Relaxed structures: Fm-3m Al(100) on I-42d ZnGeP2(110)

16 cells of Al(100) on 3 of ZnGeP2(110), with [010] along [1-10]; the film is strained by +0.7% and −3.4% in the plane and +1.8% along its normal. The learned potential PET-MAD placed the film on the substrate, for up to three pairs of terminations. DFT then relaxed up to 6 Å on each side of the interface, with the rest of the substrate held and the rest of the film rigid, and the same atoms of each slab alone.

The interface (Al96Ge36P72Zn36), relaxed in r2SCAN+rVV10:
240
Lattice="4.4856 6.2368 0 -15.2501 6.2368 0 0 0 48" pbc="T T F"
P -3.395 2.4 7.095
P -12.067 8.637 7.095
P -5.488 8.637 7.095
P -7.687 5.587 7.333
P -1.108 5.587 7.333
P -9.78 11.824 7.333
Zn -7.957 3.268 7.8
Zn -1.378 3.268 7.8
Ge -12.23 6.553 7.819
Ge -5.652 6.553 7.819
Ge 0.927 6.553 7.819
Zn -10.05 9.505 7.8
Zn -4.292 3.079 9.231
Zn -12.963 9.316 9.231
Zn -6.385 9.316 9.231
P -10.889 5.442 9.324
P -4.31 5.442 9.324
P 2.269 5.442 9.324
Ge -8.703 6.244 9.322
Ge -2.125 6.244 9.322
Ge 4.454 6.244 9.322
P 0.045 2.339 9.383
P -8.626 8.576 9.383
P -2.048 8.576 9.383
P -3.247 2.358 11.266
Ge -7.623 3.129 11.279
Ge -1.044 3.129 11.279
P -7.618 5.459 11.256
P -1.039 5.459 11.256
Zn -11.976 6.234 11.286
Zn -5.397 6.234 11.286
Zn 1.181 6.234 11.286
P -11.919 8.594 11.266
P -5.34 8.594 11.266
Ge -9.716 9.366 11.279
P -9.71 11.696 11.256
Zn 0 0 13.192
P 0.047 2.352 13.176
Ge -4.336 3.118 13.192
Ge 2.243 3.118 13.192
P -10.886 5.444 13.208
P -4.308 5.444 13.208
P 2.271 5.444 13.208
Zn -8.672 6.237 13.192
Zn -2.093 6.237 13.192
P -8.625 8.589 13.176
P -2.046 8.589 13.176
Ge -6.429 9.355 13.192
P -3.261 2.326 15.096
Zn -7.625 3.118 15.112
Zn -1.047 3.118 15.112
P -7.578 5.47 15.128
P -1 5.47 15.128
Ge -11.961 6.237 15.112
Ge -5.382 6.237 15.112
Ge 1.196 6.237 15.112
P -11.933 8.562 15.096
P -5.354 8.562 15.096
Zn -9.718 9.355 15.112
P -9.671 11.707 15.128
Ge 0 0 17.033
P 0.028 2.326 17.049
Zn -4.336 3.118 17.033
Zn 2.243 3.118 17.033
P -10.867 5.47 17.017
P -4.289 5.47 17.017
P 2.29 5.47 17.017
Ge -8.672 6.237 17.033
Ge -2.093 6.237 17.033
P -8.643 8.562 17.049
P -2.065 8.562 17.049
Zn -6.429 9.355 17.033
P -7.597 5.444 18.937
P -1.018 5.444 18.937
P -9.69 11.681 18.937
P -3.242 2.352 18.97
Ge -7.625 3.118 18.953
Ge -1.047 3.118 18.953
Zn -11.961 6.237 18.953
Zn -5.382 6.237 18.953
Zn 1.196 6.237 18.953
P -11.914 8.589 18.97
P -5.335 8.589 18.97
Ge -9.718 9.355 18.953
Zn 0 0 20.874
P 0.047 2.352 20.858
Ge -4.336 3.118 20.874
Ge 2.243 3.118 20.874
P -10.886 5.444 20.89
P -4.308 5.444 20.89
P 2.271 5.444 20.89
Zn -8.672 6.237 20.874
Zn -2.093 6.237 20.874
P -8.625 8.589 20.858
P -2.046 8.589 20.858
Ge -6.429 9.355 20.874
P -3.261 2.326 22.779
Zn -7.625 3.118 22.795
Zn -1.047 3.118 22.795
P -7.578 5.47 22.811
P -1 5.47 22.811
Ge -11.961 6.237 22.795
Ge -5.382 6.237 22.795
Ge 1.196 6.237 22.795
P -11.933 8.562 22.779
P -5.354 8.562 22.779
Zn -9.718 9.355 22.795
P -9.671 11.707 22.811
P 0.032 2.324 24.722
Zn -4.341 3.105 24.695
Zn 2.232 3.126 24.696
P -4.271 5.445 24.682
P -10.872 5.478 24.711
P 2.278 5.472 24.739
Ge -2.089 6.24 24.713
Ge -8.683 6.259 24.696
P -8.653 8.583 24.725
P -2.055 8.561 24.706
Zn -6.454 9.381 24.674
Ge -10.755 12.468 24.741
Zn -5.36 6.302 26.547
P -3.264 2.336 26.618
Ge -7.627 3.135 26.589
Ge -1.094 3.105 26.598
P -7.557 5.451 26.557
P -11.926 8.545 26.603
P -5.321 8.608 26.56
Ge -9.75 9.336 26.64
P -1.069 5.435 26.653
Zn -11.909 6.202 26.706
Zn 1.154 6.227 26.692
P -9.666 11.677 26.671
Ge -4.263 3.201 28.534
Zn -8.51 6.197 28.511
Zn -2.215 6.213 28.529
P -8.567 8.566 28.511
P -2.006 8.603 28.494
P -0.009 2.401 28.562
Ge -12.961 9.22 28.574
Ge -6.221 9.262 28.596
Zn -10.832 12.365 28.567
P -10.849 5.361 28.703
P 2.161 5.441 28.71
P -4.611 5.547 28.651
Al -6.477 5.742 30.494
Al -0.563 3.764 30.625
Al -9.709 8.247 30.697
Al -12.003 5.095 30.807
Al -9.186 5.362 30.829
Al -3.692 6.153 30.838
Al -0.975 6.458 30.847
Al 1.743 6.858 30.756
Al -12.407 7.829 30.77
Al -4.328 8.867 30.777
Al -10.21 10.934 30.819
Al 0.091 1.077 30.922
Al -6.098 2.989 30.858
Al -3.245 3.273 30.85
Al 2.267 4.237 30.947
Al -6.992 8.42 30.948
Al -4.863 4.586 32.749
Al -1.591 2.256 32.803
Al 1.139 2.646 32.832
Al -7.603 4.212 32.804
Al -2.1 4.961 32.84
Al 0.613 5.357 32.814
Al -10.849 6.565 32.8
Al -8.134 6.903 32.834
Al -5.378 7.269 32.76
Al -2.622 7.708 32.842
Al -11.348 9.277 32.846
Al -8.637 9.666 32.811
Al -5.871 10.047 32.81
Al -4.351 1.844 32.853
Al 3.388 5.78 32.854
Al -13.587 6.164 32.877
Al 2.269 4.202 34.845
Al -3.741 6.132 34.847
Al -6.972 8.487 34.847
Al 0.023 1.086 34.87
Al -5.989 3.032 34.852
Al -3.241 3.404 34.87
Al -0.49 3.804 34.861
Al -11.969 4.989 34.863
Al -9.238 5.369 34.871
Al -6.487 5.754 34.857
Al -1.004 6.525 34.89
Al 1.75 6.927 34.851
Al -12.469 7.728 34.878
Al -9.72 8.106 34.864
Al -4.249 8.867 34.851
Al -10.229 10.832 34.885
Al -4.353 1.86 36.911
Al -1.606 2.25 36.911
Al 1.141 2.639 36.911
Al -7.605 4.199 36.911
Al -4.858 4.588 36.911
Al -2.111 4.978 36.911
Al 0.637 5.368 36.911
Al 3.384 5.758 36.911
Al -13.604 6.148 36.911
Al -10.857 6.537 36.911
Al -8.11 6.927 36.911
Al -5.363 7.317 36.911
Al -2.615 7.707 36.911
Al -11.362 9.266 36.911
Al -8.614 9.656 36.911
Al -5.867 10.046 36.911
Al 0.017 1.081 38.949
Al -5.982 3.03 38.949
Al -3.235 3.42 38.949
Al -0.487 3.809 38.949
Al 2.26 4.199 38.949
Al -11.981 4.979 38.949
Al -9.234 5.369 38.949
Al -6.486 5.759 38.949
Al -3.739 6.148 38.949
Al -0.992 6.538 38.949
Al 1.756 6.928 38.949
Al -12.486 7.708 38.949
Al -9.738 8.097 38.949
Al -6.991 8.487 38.949
Al -4.244 8.877 38.949
Al -10.243 10.826 38.949
Al -4.355 1.859 41.003
Al -1.608 2.249 41.003
Al 1.139 2.639 41.003
Al -7.607 4.198 41.003
Al -4.86 4.588 41.003
Al -2.113 4.978 41.003
Al 0.635 5.367 41.003
Al 3.382 5.757 41.003
Al -13.606 6.147 41.003
Al -10.859 6.537 41.003
Al -8.112 6.926 41.003
Al -5.364 7.316 41.003
Al -2.617 7.706 41.003
Al -11.364 9.265 41.003
Al -8.616 9.655 41.003
Al -5.869 10.045 41.003

The strained slab of Fm-3m Al(100) alone (Al96), relaxed in r2SCAN+rVV10:
96
Lattice="4.4856 6.2368 0 -15.2501 6.2368 0 0 0 24" pbc="T T F"
Al 0.025 1.081 6.89
Al -5.974 3.03 6.89
Al -3.227 3.42 6.89
Al -0.479 3.81 6.89
Al 2.268 4.2 6.89
Al -11.973 4.979 6.89
Al -9.226 5.369 6.89
Al -6.478 5.759 6.89
Al -3.731 6.149 6.89
Al -0.984 6.539 6.89
Al 1.764 6.928 6.89
Al -12.478 7.708 6.89
Al -9.73 8.098 6.89
Al -6.983 8.488 6.89
Al -4.236 8.877 6.89
Al -10.235 10.826 6.89
Al -4.349 1.862 8.943
Al -1.602 2.251 8.943
Al 1.145 2.641 8.943
Al -7.601 4.2 8.943
Al -4.854 4.59 8.943
Al -2.107 4.98 8.943
Al 0.641 5.37 8.943
Al 3.388 5.76 8.943
Al -13.6 6.149 8.943
Al -10.853 6.539 8.943
Al -8.106 6.929 8.943
Al -5.358 7.319 8.943
Al -2.611 7.709 8.943
Al -11.358 9.268 8.943
Al -8.61 9.658 8.943
Al -5.863 10.047 8.943
Al 0.026 1.081 10.981
Al -5.973 3.03 10.981
Al -3.226 3.42 10.981
Al -0.479 3.81 10.981
Al 2.269 4.2 10.981
Al -11.972 4.979 10.981
Al -9.225 5.369 10.981
Al -6.478 5.759 10.981
Al -3.731 6.149 10.981
Al -0.983 6.539 10.981
Al 1.764 6.928 10.981
Al -12.477 7.708 10.981
Al -9.73 8.098 10.981
Al -6.982 8.488 10.981
Al -4.235 8.877 10.981
Al -10.234 10.826 10.981
Al -4.346 1.861 13.018
Al -1.599 2.251 13.018
Al 1.149 2.64 13.018
Al -7.598 4.2 13.018
Al -4.851 4.589 13.018
Al -2.103 4.979 13.018
Al 0.644 5.369 13.018
Al 3.391 5.759 13.018
Al -13.597 6.149 13.018
Al -10.85 6.538 13.018
Al -8.102 6.928 13.018
Al -5.355 7.318 13.018
Al -2.608 7.708 13.018
Al -11.354 9.267 13.018
Al -8.607 9.657 13.018
Al -5.86 10.047 13.018
Al 0.025 1.082 15.056
Al -5.974 3.031 15.056
Al -3.227 3.421 15.056
Al -0.48 3.811 15.056
Al 2.268 4.2 15.056
Al -11.974 4.98 15.056
Al -9.226 5.37 15.056
Al -6.479 5.76 15.056
Al -3.732 6.149 15.056
Al -0.984 6.539 15.056
Al 1.763 6.929 15.056
Al -12.478 7.708 15.056
Al -9.731 8.098 15.056
Al -6.983 8.488 15.056
Al -4.236 8.878 15.056
Al -10.235 10.827 15.056
Al -4.348 1.86 17.11
Al -1.601 2.25 17.11
Al 1.147 2.64 17.11
Al -7.6 4.199 17.11
Al -4.852 4.589 17.11
Al -2.105 4.979 17.11
Al 0.642 5.368 17.11
Al 3.39 5.758 17.11
Al -13.599 6.148 17.11
Al -10.852 6.538 17.11
Al -8.104 6.928 17.11
Al -5.357 7.317 17.11
Al -2.61 7.707 17.11
Al -11.356 9.266 17.11
Al -8.609 9.656 17.11
Al -5.861 10.046 17.11
